Relaxed surfaces of La16Ga8AsN23 (P2)

Miller indices refer to the conventional cell with roughly a = 5.8 Å, b = 11.0 Å, c = 12.1 Å, beta = 86.8°. A slab's termination, or an adsorbate's site, needn't be the most stable one. Unless it was free, the lattice is the bulk crystal's, which may come from another functional.

A (101) slab (2 As, 16 Ga, 32 La and 46 N atoms), relaxed in r2SCAN+rVV10 with the first 47 atoms held:
96
Lattice="10.9816 0 0 0 13.1541 0 0 0 25.2772" pbc="T T F"
Ga 5.501 4.641 10.585
La 8.715 4.838 10.613
Ga 10.958 11.275 10.592
La 7.733 11.46 10.583
La 1.1 5.624 11.049
N 3.552 4.85 11.055
N 6.597 6.203 11.052
N 9.859 12.84 11.06
N 1.862 11.552 11.151
La 4.282 12.408 11.19
N 6.584 3.209 11.36
N 10.858 3.209 11.36
N 5.979 9.786 11.36
N 9.914 9.786 11.36
La 4.282 7.164 11.531
N 1.862 8.02 11.57
N 6.597 0.214 11.669
La 1.1 0.794 11.671
N 3.552 1.568 11.666
N 9.859 6.732 11.661
La 8.715 1.58 12.107
Ga 5.501 1.777 12.136
La 7.733 8.111 12.138
Ga 10.958 8.297 12.129
Ga 5.672 10.369 13.139
La 2.1 10.371 13.243
Ga 10.958 3.537 13.252
La 3.211 3.682 13.268
N 1.105 5.098 13.615
La 9.795 11.145 13.646
N 4.435 11.852 13.604
La 6.68 4.457 13.652
N 9.05 3.765 13.751
N 7.515 10.534 13.752
N 1.069 2.086 14.02
N 5.454 2.086 14.02
N 0.072 8.663 14.02
As 4.356 8.663 14.02
N 9.05 0.407 14.289
N 7.515 6.792 14.288
N 4.435 5.474 14.436
La 9.795 6.181 14.394
N 1.105 12.228 14.425
La 6.68 12.869 14.388
La 3.211 0.49 14.772
Ga 10.958 0.636 14.788
La 2.1 6.955 14.797
As 4.516 10.533 7.779
Ga 10.919 5.774 8.216
Ga 5.609 12.573 8.152
La 3.251 5.802 8.272
La 2.103 12.45 8.309
La 9.719 0.211 8.524
N 9.107 6.13 8.532
La 6.748 6.634 8.477
N 7.419 12.884 8.541
N 1.114 7.237 8.551
N 1.044 4.319 8.733
N 5.283 4.408 8.652
N 0.226 11.04 8.676
N 4.436 0.775 8.762
La 6.72 2.12 9.042
La 9.741 8.578 9.079
N 1.105 1.198 9.186
N 9.07 2.429 9.18
N 4.361 7.646 9.195
N 7.494 8.771 9.203
Ga 10.962 2.836 9.438
La 2.155 9.089 9.44
La 3.203 2.615 9.487
Ga 5.64 9.24 9.504
Ga 5.667 6.947 14.959
La 8.715 2.681 15.905
La 7.676 9.309 15.893
Ga 5.487 2.426 15.958
Ga 10.933 9.043 15.974
N 3.557 2.774 16.197
N 9.773 10.679 16.241
N 6.643 4.036 16.306
La 1.218 3.151 16.387
N 1.826 9.45 16.38
N 6.456 0.863 16.648
N 9.988 7.461 16.648
N 10.708 0.862 16.728
N 9.92 4.513 16.755
La 4.274 5.03 16.847
La 4.103 9.686 16.792
N 1.896 5.596 16.851
N 5.827 7.253 16.868
N 6.533 11.056 16.852
La 1.172 11.732 16.85
N 3.549 12.143 16.875
Ga 5.369 12.534 17.131
La 8.724 12.582 17.063
La 7.773 5.941 17.165
Ga 0.087 5.987 17.165

A (011) slab (2 As, 16 Ga, 32 La and 46 N atoms), relaxed in r2SCAN+rVV10 with the first 44 atoms held:
96
Lattice="5.7736 0 0 -0.6576 16.354 0 0 0 31.3325" pbc="T T F"
La 1.519 11.648 12.131
N 1.671 1.687 12.214
N 4.799 11.22 12.224
La 1.902 4.167 12.808
N 1.778 9.269 12.754
N 2.887 14.032 12.915
Ga 1.6 7.332 13.03
Ga 4.174 15.527 12.968
N 5.182 4.237 13.205
La 4.477 8.882 13.216
N 3.216 6.547 13.679
N 0 14.797 13.759
N 4.424 0.79 14.048
La 4.464 12.365 14.264
La 2.038 0.746 14.408
Ga 4.831 5.824 14.397
Ga 1.6 13.937 14.408
N 0.329 7.305 14.516
N 1.422 11.996 14.685
N 2.281 3.429 15.128
La 4.721 3.01 15.302
La 1.651 9.633 15.283
N 4.117 10.03 15.375
La 1.955 5.857 15.957
N 2.007 14.854 16.123
La 4.394 15.216 16.116
N 4.653 5.359 16.297
N 4.76 12.94 16.836
As 0.658 1.319 16.933
La 4.781 7.84 16.908
Ga 2.133 3.114 17.083
Ga 4.487 11.011 17.061
La 1.555 12.556 17.177
N 2.314 7.893 17.312
N 0.329 10.175 17.683
N 3.544 2.409 18.136
N 1.632 4.64 18.187
Ga 1.944 9.474 18.454
La 1.71 15.883 18.456
La 4.912 4.506 18.604
N 3.216 10.976 18.566
Ga 4.956 1.292 18.734
N 4.15 15.669 18.856
N 5.009 7.013 19.2
La 1.459 14.826 7.916
La 4.333 7.79 8.137
As 5.254 10.932 8.142
N 3.705 14.708 8.236
N 2.172 7.398 8.431
N 4.895 5.631 8.887
La 4.777 0.475 8.951
Ga 1.392 11.841 9.042
La 1.63 5.284 9.115
N 2.254 0.388 9.216
Ga 4.606 3.846 9.262
N 0.205 2.716 9.645
N 1.219 13.574 9.893
N 2.644 10.986 10.1
La 4.088 13.42 10.123
Ga 1.886 2.027 10.233
La 1.487 8.688 10.225
N 3.139 3.54 10.383
Ga 4.389 10.321 10.487
N 4.496 8.375 10.594
N 4.418 15.937 11.065
La 4.584 6.059 11.34
N 1.275 6.285 11.335
La 1.237 15.473 11.442
La 4.846 2.059 11.947
La 4.515 13.32 19.302
N 1.219 13.706 19.396
La 2.021 6.578 19.492
La 4.904 9.478 20.006
La 2.094 2.516 20.179
N 5.43 2.285 20.341
N 1.716 9.05 20.348
N 2.346 0.228 20.937
N 3.622 5.099 21.12
Ga 4.879 6.597 21.209
Ga 1.603 14.625 21.187
La 1.981 11.555 21.261
La 4.466 16.204 21.417
N 3.289 13.769 21.522
N 5.156 11.454 21.616
N 0.808 5.951 21.731
Ga 2.116 4.773 22.198
N 4.539 8.266 22.22
Ga 4.873 13.218 22.349
La 5.038 3.291 22.451
La 2.003 8.158 22.474
N 1.823 2.998 22.641
N 0.303 14.59 22.592
N 4.458 1.182 23.205
N 2.415 10.282 23.209
La 2.272 0.776 23.364
La 4.657 10.156 23.53

A (101) slab (3 As, 24 Ga, 48 La and 69 N atoms), relaxed in r2SCAN+rVV10 with the first 62 atoms held:
144
Lattice="10.9816 0 0 0 13.1541 0 0 0 30.5963" pbc="T T F"
N 6.597 0.214 11.669
La 1.1 0.794 11.671
N 3.552 1.568 11.666
N 9.859 6.732 11.661
La 8.715 1.58 12.107
Ga 5.501 1.777 12.136
La 7.733 8.111 12.138
Ga 10.958 8.297 12.129
Ga 5.672 10.369 13.139
La 2.1 10.371 13.243
Ga 10.958 3.537 13.252
La 3.211 3.682 13.268
N 1.105 5.098 13.615
La 9.795 11.145 13.646
N 4.435 11.852 13.604
La 6.68 4.457 13.652
N 9.05 3.765 13.751
N 7.515 10.534 13.752
N 1.069 2.086 14.02
N 5.454 2.086 14.02
N 0.072 8.663 14.02
As 4.356 8.663 14.02
N 9.05 0.407 14.289
N 7.515 6.792 14.288
N 4.435 5.474 14.436
La 9.795 6.181 14.394
N 1.105 12.228 14.425
La 6.68 12.869 14.388
La 3.211 0.49 14.772
Ga 10.958 0.636 14.788
La 2.1 6.955 14.797
Ga 5.672 6.957 14.901
Ga 5.501 2.396 15.904
La 8.715 2.592 15.932
Ga 10.958 9.029 15.911
La 7.733 9.215 15.902
N 3.552 2.605 16.374
La 1.1 3.378 16.369
N 6.597 3.958 16.371
N 9.859 10.595 16.379
N 1.862 9.306 16.47
La 4.282 10.162 16.509
N 6.584 0.963 16.679
N 10.858 0.963 16.679
N 5.979 7.54 16.679
N 9.914 7.54 16.679
La 4.282 4.918 16.85
N 1.862 5.775 16.889
N 9.859 4.486 16.98
N 6.597 11.123 16.988
La 1.1 11.702 16.99
N 3.552 12.476 16.985
Ga 10.958 6.052 17.448
La 8.715 12.489 17.426
La 7.733 5.866 17.457
Ga 5.501 12.685 17.455
Ga 5.672 8.124 18.458
Ga 10.958 1.291 18.571
La 3.211 1.437 18.587
La 2.1 8.126 18.562
N 1.105 2.853 18.934
N 4.435 9.607 18.923
As 4.519 10.472 7.631
Ga 5.596 12.513 8.096
La 3.22 5.797 8.326
Ga 10.904 5.795 8.28
La 2.105 12.41 8.303
La 9.716 0.174 8.547
N 5.216 4.37 8.641
N 9.085 6.134 8.569
La 6.744 6.639 8.556
N 0.164 11.037 8.632
N 7.392 12.833 8.566
N 1.076 7.268 8.657
N 4.423 0.71 8.759
N 1.021 4.333 8.762
La 6.705 2.066 9.062
La 9.749 8.607 9.065
N 1.091 1.184 9.157
N 9.058 2.42 9.235
N 4.344 7.645 9.253
Ga 10.967 2.823 9.435
N 7.469 8.788 9.351
La 3.192 2.575 9.482
La 2.217 9.086 9.512
Ga 5.584 9.262 9.472
Ga 5.448 4.613 10.545
Ga 0.029 11.262 10.548
La 8.776 4.774 10.635
La 7.712 11.417 10.593
N 6.609 6.153 11.04
N 1.958 11.565 11.001
N 3.512 4.904 11.054
La 1.107 5.646 11.134
La 4.35 12.347 11.097
N 9.865 12.801 11.063
N 5.648 10.085 11.233
N 6.561 3.211 11.341
N 9.959 9.79 11.345
N 10.943 3.186 11.373
La 4.309 7.144 11.618
N 1.905 8.051 11.687
La 9.808 8.836 18.946
N 9.015 1.511 18.964
La 6.624 2.189 18.964
N 7.525 8.242 19.024
N 0.046 6.412 19.334
N 5.561 13.013 19.322
N 0.991 12.979 19.397
As 4.412 6.485 19.528
La 6.652 10.647 19.547
La 9.805 3.915 19.575
N 9.016 11.236 19.647
N 1.124 9.983 19.747
N 4.354 3.226 19.792
N 7.474 4.494 19.789
La 2.101 4.673 20.175
La 3.279 11.324 20.157
Ga 10.913 11.497 20.161
Ga 5.601 4.65 20.364
La 8.69 0.408 21.178
La 7.644 7.026 21.19
Ga 5.488 0.127 21.277
Ga 10.911 6.74 21.302
N 3.56 0.436 21.496
N 9.753 8.371 21.534
N 6.629 1.728 21.614
La 1.202 0.802 21.75
N 1.795 7.115 21.762
N 9.991 5.129 21.9
N 6.412 11.667 21.889
N 9.915 2.173 22.032
N 10.692 11.708 22.09
La 4.248 2.713 22.233
N 1.882 3.268 22.18
La 1.152 9.421 22.17
N 3.533 9.798 22.199
N 5.678 4.876 22.295
La 4.062 7.311 22.308
N 6.511 8.678 22.265
La 8.664 10.287 22.315
Ga 0.064 3.652 22.43
La 7.767 3.683 22.383
Ga 5.365 10.168 22.402

A (011) slab (3 As, 24 Ga, 48 La and 69 N atoms), relaxed in r2SCAN+rVV10 with the first 57 atoms held:
144
Lattice="5.7736 0 0 -0.6576 16.354 0 0 0 39.47" pbc="T T F"
N 1.422 11.996 14.685
N 2.281 3.429 15.128
La 4.721 3.01 15.302
La 1.651 9.633 15.283
N 4.117 10.03 15.375
La 1.955 5.857 15.957
N 2.007 14.854 16.123
La 4.394 15.216 16.116
N 4.653 5.359 16.297
N 4.76 12.94 16.836
As 0.658 1.319 16.933
La 4.781 7.84 16.908
Ga 2.133 3.114 17.083
Ga 4.487 11.011 17.061
La 1.555 12.556 17.177
N 2.314 7.893 17.312
N 0.329 10.175 17.683
N 3.544 2.409 18.136
N 1.632 4.64 18.187
Ga 1.944 9.474 18.454
La 1.71 15.883 18.456
La 4.912 4.506 18.604
N 3.216 10.976 18.566
Ga 4.956 1.292 18.734
N 4.15 15.669 18.856
N 5.009 7.013 19.2
La 4.529 13.288 19.363
La 1.968 6.558 19.526
N 1.249 13.676 19.471
La 4.877 9.438 20.003
La 2.177 2.668 20.269
N 5.457 2.241 20.362
N 1.671 9.061 20.351
N 2.436 0.289 20.891
La 1.902 11.541 20.945
N 3.544 5.052 21.052
Ga 4.831 6.547 21.105
Ga 1.6 14.706 21.167
N 5.182 11.611 21.342
La 4.477 16.256 21.353
N 3.216 13.921 21.816
N 0.658 5.817 21.897
N 4.424 8.164 22.186
La 5.121 3.385 22.401
Ga 2.258 4.957 22.546
La 2.038 8.12 22.546
Ga 4.831 13.198 22.534
N 0.329 14.679 22.653
N 2.08 3.016 22.822
N 2.281 10.803 23.265
La 2.308 0.653 23.42
La 4.721 10.384 23.439
N 4.774 1.05 23.513
La 1.955 13.231 24.095
N 2.665 5.874 24.261
La 5.051 6.236 24.253
N 4.653 12.733 24.435
La 1.46 14.814 7.876
La 4.36 7.779 8.128
As 5.289 10.908 8.083
N 3.71 14.705 8.185
N 2.188 7.414 8.43
La 4.77 0.462 8.929
N 4.906 5.629 8.9
La 1.647 5.3 9.116
Ga 1.373 11.838 9.073
N 2.259 0.374 9.183
Ga 4.617 3.845 9.279
N 0.196 2.686 9.637
N 1.209 13.586 9.86
N 2.655 11.018 10.12
La 4.103 13.394 10.06
Ga 1.891 2.017 10.2
La 1.523 8.713 10.215
N 3.135 3.53 10.378
Ga 4.414 10.325 10.409
N 4.518 8.387 10.574
N 4.412 15.884 11.048
N 1.309 6.303 11.319
La 4.604 6.082 11.359
La 1.218 15.47 11.405
La 4.839 2.018 11.941
N 4.887 11.245 12.105
N 1.689 1.636 12.165
La 1.578 11.679 12.221
La 1.897 4.148 12.792
N 1.891 9.282 12.784
N 2.838 14.009 12.917
Ga 4.148 15.442 12.939
Ga 1.649 7.357 12.992
N 5.197 4.221 13.198
La 4.476 8.967 13.194
N 3.251 6.553 13.647
N -0.03 14.762 13.782
N 4.417 0.747 14.019
La 4.489 12.38 14.23
La 2.033 0.73 14.409
Ga 4.843 5.832 14.414
Ga 1.592 13.939 14.437
N 0.339 7.307 14.454
N 5.413 3.945 24.91
As 0.699 8.689 25.108
La 4.775 15.215 25.08
Ga 5.171 2.017 25.183
Ga 2.136 10.514 25.196
La 2.219 3.52 25.347
N 2.311 15.283 25.43
N 1.026 1.192 25.801
N 3.614 9.875 26.172
N 1.62 12.028 26.308
Ga 2.64 0.527 26.617
La 2.312 6.764 26.581
N 3.941 1.978 26.711
Ga 4.889 8.634 26.833
La 4.947 11.884 26.802
N 4.741 6.656 26.875
La 5.138 4.289 27.417
N 4.84 14.451 27.413
N 1.823 4.635 27.566
La 2.104 13.961 27.615
La 5.578 0.491 28.184
La 2.076 9.811 28.241
N 2.393 0.084 28.508
N 5.383 9.597 28.461
N 2.322 7.546 29.042
Ga 2.235 5.599 29.337
N 3.642 12.444 29.284
Ga 4.867 13.968 29.39
La 2.631 2.543 29.473
La 5.091 7.188 29.514
N 3.939 4.765 29.639
N 0.023 2.447 29.821
N 0.826 13.325 29.806
Ga 2.092 12.099 30.277
N 4.55 15.618 30.429
Ga 5.518 4.222 30.495
La 5.016 10.606 30.563
La 2.008 15.496 30.633
N 0.945 5.597 30.746
N 1.792 10.318 30.697
N 4.429 8.494 31.308
N 3.054 1.26 31.401
La 2.233 8.104 31.462
La 5.31 1.147 31.729

A (10-1) slab (2 As, 16 Ga, 32 La and 46 N atoms), relaxed in r2SCAN+rVV10 with the first 38 atoms held:
96
Lattice="10.9816 0 0 0 13.7193 0 0 0 25.452" pbc="T T F"
La 1.1 6.929 10.967
La 4.282 13.549 11.039
N 0.072 2.707 11.448
As 4.356 2.707 11.448
N 9.859 5.756 11.44
N 6.597 6.561 11.415
N 1.069 9.566 11.448
N 5.454 9.566 11.448
N 6.597 12.571 11.481
N 9.859 13.377 11.456
La 4.282 5.583 11.857
La 1.1 12.203 11.929
La 7.733 4.514 12.208
La 8.715 11.369 12.263
Ga 10.958 4.404 12.358
Ga 5.501 11.222 12.398
N 1.862 5.012 12.497
N 3.552 11.719 12.532
N 9.05 8.715 12.92
N 7.515 1.733 13.068
Ga 10.958 9.246 13.058
La 3.211 9.141 13.16
La 2.1 2.23 13.263
Ga 5.672 2.312 13.327
La 6.68 8.354 13.519
La 9.795 1.43 13.609
N 4.435 7.104 13.812
N 1.105 0.141 13.957
N 5.979 4.06 13.998
N 9.914 4.06 13.998
N 1.105 7.978 14.039
N 6.584 10.919 13.998
N 10.858 10.919 13.998
N 4.435 1.016 14.184
La 9.795 6.69 14.387
La 6.68 13.485 14.477
Ga 5.672 5.807 14.669
La 2.1 5.889 14.733
N 9.096 5.638 8.171
La 3.235 6.351 8.195
Ga 10.747 6.43 8.287
Ga 5.562 13.403 8.286
La 2.119 13.384 8.403
N 7.378 12.958 8.48
La 6.852 5.753 8.555
N 10.907 1.162 8.672
N 4.677 1.28 8.682
N 4.424 4.554 8.7
La 9.661 12.633 8.731
N 1.25 5.226 8.811
N 6.613 8.158 8.915
N 4.306 12 8.979
N 0.107 8.084 9.063
N 1.046 11.426 9.067
Ga 5.498 2.969 9.241
La 9.74 3.607 9.227
La 6.646 10.689 9.34
La 2.268 3.13 9.491
N 7.384 3.388 9.704
Ga 10.956 9.905 9.734
La 3.059 10.108 9.861
N 9.085 10.479 10.009
N 3.542 7.444 10.302
Ga 5.505 7.929 10.447
La 8.733 7.826 10.53
Ga 0.127 0.994 10.587
N 1.995 0.373 10.662
La 7.592 0.84 10.724
N 7.534 6.388 14.779
Ga 10.947 12.6 14.94
La 3.226 12.698 14.964
N 9.022 13.063 15.08
N 3.63 10.096 15.444
N 1.863 3.228 15.508
La 8.611 10.437 15.572
La 7.839 3.665 15.717
Ga 5.532 10.602 15.699
Ga 10.949 3.74 15.751
La 4.258 2.762 16.098
La 1.109 9.842 16.072
N 6.594 9.062 16.308
N 9.884 2.184 16.383
N 10.487 5.505 16.464
N 9.836 8.504 16.515
N 5.939 12.291 16.515
N 1.016 12.384 16.522
N 6.709 1.478 16.591
La 4.129 8.103 16.819
La 1.277 0.981 16.939
N 1.935 7.706 17.042
Ga 0.167 7.129 17.093
La 7.748 7.263 17.062
Ga 5.327 0.181 17.174
La 8.696 0.437 17.17
N 3.555 0.774 17.16
As 5.343 5.358 17.207

A (102) slab (3 As, 24 Ga, 48 La and 69 N atoms), relaxed in r2SCAN+rVV10 with the first 54 atoms held:
144
Lattice="10.9816 0 0 0 16.2923 0 0 0 28.8581" pbc="T T F"
La 4.282 0.252 12.133
N 9.859 16.093 12.114
N 1.105 7.953 12.227
N 1.862 1.049 12.449
La 6.68 8.571 12.401
N 9.05 9.257 12.534
Ga 10.958 4.444 12.588
La 7.733 4.622 12.639
Ga 10.958 12.554 12.575
La 3.211 12.686 12.639
N 5.979 2.786 12.828
N 9.914 2.786 12.828
N 1.069 10.932 12.828
N 5.454 10.932 12.828
La 7.733 0.949 13.016
La 3.211 9.178 13.017
Ga 10.958 1.128 13.068
Ga 10.958 9.31 13.08
N 9.05 12.607 13.121
N 1.862 4.523 13.207
La 6.68 13.293 13.254
N 1.105 13.911 13.429
La 4.282 5.32 13.523
N 9.859 5.771 13.541
N 6.597 6.071 14.289
N 4.435 13.999 14.327
La 1.1 6.618 14.481
La 9.795 14.681 14.519
N 7.515 15.293 14.618
Ga 5.672 2.757 14.7
N 3.552 7.351 14.728
Ga 5.501 10.61 14.71
La 2.1 2.724 14.798
La 8.715 10.786 14.801
N 0.072 0.856 14.975
As 4.356 0.856 14.975
N 6.584 9.003 14.975
N 10.858 9.003 14.975
La 8.715 7.219 15.149
Ga 5.501 7.396 15.24
N 3.552 10.654 15.222
La 2.1 15.281 15.152
N 7.515 2.712 15.333
Ga 5.672 15.248 15.251
La 9.795 3.324 15.432
La 1.1 11.387 15.47
N 4.435 4.007 15.623
N 6.597 11.934 15.661
N 9.859 12.234 16.409
La 4.282 12.685 16.428
N 1.105 4.094 16.522
La 6.68 4.712 16.696
N 1.862 13.482 16.744
N 9.05 5.398 16.829
La 6.868 12.713 8.215
N 1.3 11.784 8.275
N 9.288 3.793 8.36
N 5.446 14.798 8.427
N 9.9 6.801 8.53
N 5.98 7.315 8.524
La 7.895 8.463 8.454
Ga 10.88 16.24 8.548
La 3.114 0.078 8.63
Ga 0.139 8.207 8.618
N 8.947 12.92 8.587
N 0.998 14.727 8.559
La 7.328 4.746 8.743
La 3.001 13.012 8.716
Ga 10.895 13.018 8.71
Ga 10.441 5.071 8.931
N 9.067 0.142 8.987
N 1.952 8.263 9.02
La 6.701 0.629 9.056
La 4.33 9 9.061
N 1.096 1.242 9.337
N 9.988 9.401 9.631
N 6.664 10.082 9.778
As 4.354 4.632 9.888
N 4.323 1.425 10.063
La 9.699 2.273 10.106
N 7.326 2.775 10.248
La 1.203 10.469 10.19
Ga 5.615 6.642 10.312
N 3.645 11.218 10.345
Ga 5.421 14.462 10.345
N 0.305 4.801 10.634
La 2.173 6.562 10.635
La 8.767 14.566 10.569
N 6.546 12.913 10.681
N 10.888 12.892 10.72
La 2.097 2.781 10.821
La 8.798 11.111 10.809
Ga 5.533 2.838 10.925
Ga 5.514 11.248 10.876
N 3.48 14.584 10.854
N 7.475 6.491 10.976
La 9.781 7.268 11.215
La 1.058 15.221 11.233
N 4.45 7.864 11.324
N 6.567 15.821 11.291
Ga 10.916 0.617 16.923
Ga 0.016 8.711 16.902
La 3.258 8.896 16.944
La 7.639 0.799 17.063
N 5.487 6.99 17.078
N 5.542 14.772 17.12
N 9.942 15.211 17.122
La 3.277 5.429 17.235
N 1.093 7.072 17.182
La 7.685 13.508 17.193
Ga 0.007 13.551 17.368
Ga 10.936 5.478 17.46
La 6.703 9.552 17.545
N 9.148 8.759 17.558
N 1.724 0.713 17.685
N 1.152 10.109 17.658
La 4.242 1.47 17.886
N 9.763 1.946 17.886
N 6.522 2.512 18.346
N 4.513 10.4 18.508
La 1.166 2.964 18.699
La 9.758 11.076 18.694
N 7.489 11.604 18.705
N 3.564 3.657 18.887
La 2.339 15.011 18.944
Ga 5.549 6.832 19.004
La 8.574 6.984 19.059
Ga 5.668 15.086 19.139
N 7.578 15.369 19.134
La 8.671 3.52 19.255
Ga 5.405 3.782 19.287
N 10.618 4.968 19.324
N 6.626 5.219 19.305
Ga 5.731 11.741 19.342
N 10.936 13.194 19.282
N 3.68 7.179 19.388
La 2.158 11.381 19.443
N 4.131 16.159 19.437
N 6.685 8.251 19.627
La 9.65 15.302 19.568
La 1.496 7.516 19.74
La 4.541 9.07 20.637
N 2.228 9.468 20.626
As 4.602 13.28 20.605

A (10-1) slab (3 As, 24 Ga, 48 La and 69 N atoms), relaxed in r2SCAN+rVV10 with the first 64 atoms held:
144
Lattice="10.9816 0 0 0 13.7193 0 0 0 30.5519" pbc="T T F"
La 4.282 5.583 11.857
La 1.1 12.203 11.929
La 7.733 4.514 12.208
La 8.715 11.369 12.263
Ga 10.958 4.404 12.358
Ga 5.501 11.222 12.398
N 1.862 5.012 12.497
N 3.552 11.719 12.532
N 9.05 8.715 12.92
N 7.515 1.733 13.068
Ga 10.958 9.246 13.058
La 3.211 9.141 13.16
La 2.1 2.23 13.263
Ga 5.672 2.312 13.327
La 6.68 8.354 13.519
La 9.795 1.43 13.609
N 4.435 7.104 13.812
N 1.105 0.141 13.957
N 5.979 4.06 13.998
N 9.914 4.06 13.998
N 1.105 7.978 14.039
N 6.584 10.919 13.998
N 10.858 10.919 13.998
N 4.435 1.016 14.184
La 9.795 6.69 14.387
La 6.68 13.485 14.477
Ga 5.672 5.807 14.669
La 2.1 5.889 14.733
La 3.211 12.698 14.835
N 7.515 6.387 14.928
Ga 10.958 12.593 14.938
N 9.05 13.124 15.076
N 1.862 3.107 15.499
N 3.552 10.12 15.464
Ga 10.958 3.715 15.637
Ga 5.501 10.616 15.598
La 8.715 10.47 15.733
La 7.733 3.606 15.787
La 4.282 2.536 16.139
La 1.1 9.635 16.067
N 0.072 5.413 16.548
As 4.356 5.413 16.548
N 9.859 8.462 16.54
N 6.597 9.268 16.515
N 1.069 12.273 16.548
N 5.454 12.273 16.548
N 6.597 1.558 16.581
N 9.859 2.364 16.556
La 1.1 1.191 17.029
La 4.282 8.29 16.957
La 7.733 7.22 17.308
La 8.715 0.356 17.363
Ga 5.501 0.21 17.498
Ga 10.958 7.111 17.458
N 3.552 0.706 17.632
N 1.862 7.719 17.597
N 9.05 11.421 18.02
N 7.515 4.439 18.168
Ga 10.958 11.952 18.158
La 3.211 11.847 18.26
La 2.1 4.937 18.363
Ga 5.672 5.019 18.427
La 6.68 11.061 18.619
La 9.795 4.136 18.709
La 3.204 6.393 8.228
N 9.115 5.838 8.337
Ga 5.589 13.405 8.348
Ga 10.833 6.5 8.357
La 2.238 13.407 8.429
La 6.836 5.763 8.524
N 0.477 1.541 8.633
N 4.48 4.591 8.578
N 7.416 12.981 8.554
N 4.677 1.281 8.652
N 1.258 5.247 8.834
La 9.692 12.561 8.793
N 6.615 8.206 8.93
N 4.368 12.001 9.048
Ga 5.54 2.993 9.119
N 0.263 8.128 9.134
N 1.09 11.462 9.124
La 9.803 3.75 9.284
La 2.289 3.083 9.361
La 6.636 10.685 9.352
N 7.433 3.398 9.575
Ga 0.038 9.92 9.768
La 3.101 10.115 9.88
N 9.131 10.491 10.018
N 3.545 7.461 10.344
Ga 0.211 1.07 10.508
La 8.75 7.79 10.465
Ga 5.505 7.922 10.452
La 7.556 0.891 10.7
N 2.036 0.373 10.775
N 9.788 13.485 11.093
La 1.124 6.991 11.154
La 4.293 13.634 11.18
As 4.504 2.787 11.346
N 6.586 6.493 11.35
N 5.42 9.586 11.429
N 10.951 2.679 11.509
N 9.868 5.756 11.484
N 1.136 9.617 11.487
N 6.606 12.609 11.634
N 1.121 10.604 18.97
N 9.88 6.694 19.058
N 6.621 13.57 19.052
N 10.969 13.595 19.143
N 1.171 2.819 19.224
N 4.432 3.71 19.174
La 9.824 9.313 19.248
La 6.674 2.41 19.338
N 5.883 6.702 19.279
N 4.347 9.71 19.254
N 8.952 2.042 19.842
N 7.554 9.051 19.849
La 3.303 1.732 19.946
La 2.167 8.602 19.928
Ga 10.85 1.576 20.024
Ga 5.675 8.439 20.07
N 1.866 5.887 20.572
N 3.678 12.853 20.559
Ga 10.946 6.411 20.794
La 8.601 13.146 20.786
Ga 5.595 13.305 20.792
La 7.83 6.211 20.859
La 4.327 5.377 21.23
La 1.087 12.573 21.223
N 6.642 11.709 21.331
N 9.932 4.771 21.398
N 10.502 8.216 21.434
N 6.286 1.206 21.606
N 6.679 4.169 21.588
N 9.898 11.25 21.593
La 4.204 10.781 21.844
N 0.133 1.474 21.912
La 1.233 3.638 21.951
N 1.953 10.412 22
La 8.758 2.854 22.088
N 3.599 3.236 22.087
Ga 0.179 9.834 22.073
La 7.862 9.862 22.061
Ga 5.433 2.77 22.157
As 5.436 8 22.513
